Relaxed structures: Immm LiC(011) on F-43m GaSb(110)

6 cells of LiC(011) on 3 of GaSb(110), with [01-1] along [1-1-2]; the film is strained by +4.2% and −1.5% in the plane and −1.8% along its normal. The learned potential PET-MAD placed the film on the substrate, for up to three pairs of terminations. DFT then relaxed up to 6 Å on each side of the interface, with the rest of the substrate held and the rest of the film rigid, and the same atoms of each slab alone.

The interface (72 C, 33 Ga, 72 Li and 33 Sb atoms), relaxed in r2SCAN+rVV10:
210
Lattice="4.3202 6.1097 0 -8.6404 6.1097 0 0 0 57.6" pbc="T T F"
Sb -2.166 1.736 6.887
Sb -6.486 7.846 6.887
Sb -2.166 7.846 6.887
Ga -0.007 0.458 7.667
Ga -4.328 6.568 7.667
Ga -0.007 6.568 7.667
Ga -2.155 3.026 9.225
Ga -6.476 9.136 9.225
Ga -2.156 9.136 9.225
Sb -4.317 4.568 9.353
Sb 0.003 4.568 9.353
Sb -4.317 10.677 9.353
Ga 0.003 0.015 11.496
Sb -2.157 1.552 11.46
Ga -4.317 6.124 11.496
Ga 0.003 6.124 11.496
Sb -6.477 7.662 11.46
Sb -2.157 7.662 11.46
Ga -2.16 3.055 13.642
Ga 2.16 3.055 13.642
Sb -4.32 4.582 13.642
Sb 0 4.582 13.642
Ga -2.16 9.165 13.642
Sb -4.32 10.692 13.642
Ga 0 0 15.802
Sb -2.16 1.527 15.802
Ga -4.32 6.11 15.802
Ga 0 6.11 15.802
Sb -6.48 7.637 15.802
Sb -2.16 7.637 15.802
Ga -2.16 3.055 17.962
Ga 2.16 3.055 17.962
Sb -4.32 4.582 17.962
Sb 0 4.582 17.962
Ga -2.16 9.165 17.962
Sb -4.32 10.692 17.962
Ga 0 0 20.122
Sb -2.16 1.527 20.122
Ga -4.32 6.11 20.122
Ga 0 6.11 20.122
Sb -6.48 7.637 20.122
Sb -2.16 7.637 20.122
Ga -2.16 3.055 22.282
Ga 2.16 3.055 22.282
Sb -4.32 4.582 22.282
Sb 0 4.582 22.282
Ga -2.16 9.165 22.282
Sb -4.32 10.692 22.282
Ga -0.005 0.004 24.423
Sb -2.162 1.539 24.443
Ga -4.325 6.122 24.429
Sb -2.142 7.625 24.426
Ga 0.014 6.088 24.476
Sb -6.489 7.65 24.45
Sb -4.314 10.598 26.531
Ga -2.133 3.058 26.605
Ga 2.098 3.05 26.626
Sb -4.32 4.56 26.583
Ga -2.14 9.077 26.625
Sb -0.014 4.632 26.693
Ga -0.017 0.375 28.186
Ga -4.289 6.549 28.292
Ga 0.043 6.232 28.837
Sb -2.132 1.719 28.859
Sb -6.516 7.795 28.917
Sb -2.111 7.856 28.969
C 0.161 5.494 30.725
Li 1.048 3.139 31.369
Li -2.088 5.297 31.456
Li -4.804 7.387 31.646
Li 1.667 7.354 31.558
Li -1.298 9.343 31.612
Li -4.073 11.43 31.667
C 0.262 5.353 31.965
C -3.174 3.574 32.09
C -6.01 5.651 32.077
C -5.298 9.738 32.103
C -0.236 1.571 32.165
C -2.426 7.677 32.299
C -0.903 0.749 32.832
C -3.714 2.722 32.831
C -6.581 4.869 32.871
C -3.002 6.742 32.895
C -5.873 8.957 32.895
Li -1.484 2.915 33.323
Li -4.251 5.077 33.335
Li 2.173 5.111 33.267
Li -0.602 7.095 33.292
Li -7.075 7.177 33.344
Li -3.514 9.242 33.361
Li -3.13 6.692 35.04
Li 3.373 6.666 35.017
Li -5.981 8.731 35.043
Li 0.455 8.726 35.02
Li -2.387 10.781 35.042
Li -0.228 4.662 35.18
C -1.498 2.881 35.514
C -4.369 4.914 35.522
C 2.055 4.909 35.485
C -0.757 6.902 35.489
C -7.256 6.96 35.525
C -3.65 9.004 35.535
C -2.004 2.143 36.391
C -4.885 4.179 36.391
C 1.596 4.179 36.391
C -7.765 6.216 36.391
C -1.284 6.216 36.391
C -4.165 8.252 36.391
Li 0.304 2.402 36.849
Li -2.576 4.439 36.849
Li -5.457 6.475 36.849
Li 1.024 6.475 36.849
Li -1.856 8.512 36.849
Li -4.737 10.548 36.849
Li -2.18 1.929 38.562
Li -5.06 3.965 38.562
Li 1.42 3.965 38.562
Li -7.94 6.002 38.562
Li -1.46 6.002 38.562
Li -4.34 8.038 38.562
C 0.129 2.185 39.017
C -2.751 4.221 39.017
C -5.631 6.258 39.017
C 0.849 6.258 39.017
C -2.031 8.295 39.017
C -4.911 10.331 39.017
C -0.345 1.435 39.9
C -3.225 3.472 39.9
C -6.105 5.508 39.9
C 0.375 5.508 39.9
C -2.505 7.545 39.9
C -5.385 9.582 39.9
Li -0.917 3.731 40.358
Li -3.797 5.768 40.358
Li 2.683 5.768 40.358
Li -6.677 7.804 40.358
Li -0.197 7.804 40.358
Li -3.077 9.841 40.358
Li -0.52 1.221 42.071
Li -3.401 3.258 42.071
Li -6.281 5.294 42.071
Li 0.2 5.294 42.071
Li -2.68 7.331 42.071
Li -5.561 9.367 42.071
C -1.091 3.514 42.525
C -3.971 5.55 42.525
C 2.509 5.55 42.525
C -6.851 7.587 42.525
C -0.371 7.587 42.525
C -3.251 9.624 42.525
C -1.565 2.764 43.409
C -4.445 4.801 43.409
C 2.035 4.801 43.409
C -7.325 6.837 43.409
C -0.845 6.837 43.409
C -3.725 8.874 43.409
Li 0.743 3.023 43.867
Li -2.137 5.06 43.867
Li -5.017 7.096 43.867
Li 1.463 7.097 43.867
Li -1.417 9.133 43.867
Li -4.297 11.17 43.867
Li -1.741 2.55 45.58
Li -4.621 4.587 45.58
Li 1.86 4.587 45.58
Li -7.501 6.623 45.58
Li -1.021 6.623 45.58
Li -3.901 8.66 45.58
C 0.569 2.806 46.034
C -2.312 4.843 46.034
C -5.192 6.879 46.034
C 1.289 6.879 46.034
C -1.592 8.916 46.034
C -4.472 10.953 46.034
C 0.054 2.066 46.897
C -2.826 4.102 46.897
C -5.707 6.139 46.897
C 0.774 6.139 46.897
C -2.106 8.175 46.897
C -4.986 10.212 46.897
Li -0.487 4.358 47.367
Li -3.368 6.394 47.367
Li 3.113 6.394 47.367
Li -6.248 8.431 47.367
Li 0.233 8.431 47.367
Li -2.647 10.467 47.367
Li -0.088 1.856 49.09
Li -2.968 3.892 49.09
Li -5.848 5.929 49.09
Li 0.633 5.929 49.09
Li -2.248 7.965 49.09
Li -5.128 10.002 49.09
C -0.628 4.154 49.56
C -3.508 6.19 49.56
C 2.972 6.19 49.56
C -6.388 8.227 49.56
C 0.092 8.227 49.56
C -2.788 10.263 49.56
C -1.175 3.38 50.372
C -4.055 5.416 50.372
C 2.425 5.416 50.372
C -6.935 7.453 50.372
C -0.455 7.453 50.372
C -3.335 9.489 50.372
Li 1.201 3.685 50.736
Li -1.679 5.722 50.736
Li -4.56 7.758 50.736
Li 1.921 7.758 50.736
Li -0.959 9.795 50.736
Li -3.84 11.831 50.736

The strained slab of Immm LiC(011) alone (72 C and 72 Li atoms), relaxed in r2SCAN+rVV10:
144
Lattice="4.3202 6.1097 0 -8.6404 6.1097 0 0 0 33.6" pbc="T T F"
Li 0.943 3.279 7.262
Li -1.937 5.316 7.262
Li -4.817 7.352 7.262
Li 1.663 7.352 7.262
Li -1.217 9.389 7.262
Li -4.097 11.425 7.262
C -0.273 1.558 7.637
C -3.153 3.595 7.637
C -6.034 5.631 7.637
C 0.446 5.631 7.637
C -2.433 7.668 7.637
C -5.314 9.704 7.637
C -0.829 0.772 8.436
C -3.709 2.809 8.436
C -6.589 4.846 8.436
C -0.109 4.845 8.437
C -2.989 6.882 8.436
C -5.869 8.919 8.436
Li -1.356 3.083 8.927
Li -4.236 5.12 8.927
Li 2.244 5.12 8.927
Li -7.116 7.156 8.927
Li -0.636 7.156 8.927
Li -3.516 9.193 8.927
Li -0.242 4.656 10.627
Li -3.122 6.693 10.627
Li 3.358 6.693 10.627
Li -6.002 8.729 10.627
Li 0.478 8.729 10.627
Li -2.402 10.766 10.627
C -1.506 2.871 11.098
C -4.387 4.908 11.098
C 2.094 4.908 11.098
C -7.267 6.944 11.098
C -0.786 6.945 11.098
C -3.667 8.981 11.098
C -2.016 2.136 11.971
C -4.896 4.172 11.971
C 1.584 4.172 11.971
C -7.776 6.209 11.971
C -1.296 6.209 11.971
C -4.176 8.245 11.971
Li 0.292 2.395 12.428
Li -2.588 4.431 12.428
Li -5.468 6.468 12.428
Li 1.012 6.468 12.428
Li -1.868 8.505 12.428
Li -4.748 10.541 12.428
Li -2.192 1.922 14.142
Li -5.072 3.958 14.142
Li 1.409 3.958 14.142
Li -7.952 5.995 14.142
Li -1.472 5.995 14.142
Li -4.352 8.031 14.142
C 0.118 2.178 14.596
C -2.762 4.214 14.596
C -5.643 6.251 14.596
C 0.838 6.251 14.596
C -2.042 8.287 14.596
C -4.923 10.324 14.596
C -0.356 1.428 15.48
C -3.236 3.465 15.48
C -6.116 5.501 15.48
C 0.364 5.501 15.48
C -2.516 7.538 15.48
C -5.396 9.574 15.48
Li -0.928 3.724 15.937
Li -3.808 5.76 15.937
Li 2.672 5.76 15.937
Li -6.688 7.797 15.937
Li -0.208 7.797 15.937
Li -3.088 9.834 15.937
Li -0.532 1.214 17.651
Li -3.412 3.251 17.651
Li -6.292 5.287 17.651
Li 0.188 5.287 17.651
Li -2.692 7.324 17.651
Li -5.572 9.36 17.651
C -1.103 3.507 18.105
C -3.983 5.543 18.105
C 2.498 5.543 18.105
C -6.863 7.58 18.105
C -0.383 7.58 18.105
C -3.263 9.617 18.105
C -1.576 2.757 18.989
C -4.457 4.794 18.989
C 2.024 4.794 18.989
C -7.337 6.83 18.989
C -0.856 6.83 18.989
C -3.737 8.867 18.989
Li 0.732 3.016 19.446
Li -2.148 5.053 19.446
Li -5.029 7.089 19.446
Li 1.452 7.089 19.446
Li -1.429 9.126 19.446
Li -4.309 11.163 19.446
Li -1.752 2.543 21.16
Li -4.632 4.58 21.16
Li 1.848 4.58 21.16
Li -7.512 6.616 21.16
Li -1.032 6.616 21.16
Li -3.912 8.653 21.16
C 0.557 2.799 21.614
C -2.323 4.836 21.614
C -5.203 6.872 21.614
C 1.277 6.872 21.614
C -1.603 8.909 21.614
C -4.483 10.945 21.614
C 0.042 2.059 22.476
C -2.838 4.095 22.476
C -5.718 6.132 22.476
C 0.762 6.132 22.476
C -2.118 8.168 22.476
C -4.998 10.205 22.476
Li -0.499 4.351 22.946
Li -3.379 6.387 22.946
Li 3.101 6.387 22.946
Li -6.259 8.424 22.946
Li 0.221 8.424 22.946
Li -2.659 10.46 22.946
Li -0.099 1.849 24.669
Li -2.979 3.885 24.669
Li -5.859 5.922 24.669
Li 0.621 5.922 24.669
Li -2.259 7.958 24.669
Li -5.139 9.995 24.669
C -0.639 4.147 25.139
C -3.52 6.183 25.139
C 2.961 6.183 25.139
C -6.4 8.22 25.139
C 0.081 8.22 25.139
C -2.799 10.256 25.139
C -1.187 3.373 25.951
C -4.067 5.409 25.951
C 2.414 5.409 25.951
C -6.947 7.446 25.951
C -0.466 7.446 25.951
C -3.347 9.482 25.951
Li 1.189 3.678 26.315
Li -1.691 5.715 26.315
Li -4.571 7.751 26.315
Li 1.909 7.751 26.315
Li -0.971 9.788 26.315
Li -3.851 11.824 26.315
